Relaxed structures: MgSe/ZnTe on ZnS0.25Te0.75(001)

Each layer is strained to the substrate's lattice, and an alloy is one quasirandom cell.

A superlattice of the two layers (Mg6Se6Te6Zn6), relaxed in r2SCAN:
24
Lattice="4.1776 0 0 0 4.1776 0 0 0 36.7959" pbc="T T T"
Mg 0 0 0.769
Se 2.089 0 2.261
Mg 2.089 2.089 3.751
Se 0 2.089 5.238
Mg 0 0 6.728
Se 2.089 0 8.216
Mg 2.089 2.089 9.706
Se 0 2.089 11.194
Mg 0 0 12.685
Se 2.089 0 14.173
Mg 2.089 2.089 15.662
Se 0 2.089 17.149
Zn 0 0 18.506
Te 2.089 0 20.075
Zn 2.089 2.089 21.645
Te 0 2.089 23.219
Zn 0 0 24.793
Te 2.089 0 26.365
Zn 2.089 2.089 27.937
Te 0 2.089 29.509
Zn 0 0 31.082
Te 2.089 0 32.655
Zn 2.089 2.089 34.228
Te 0 2.089 35.799
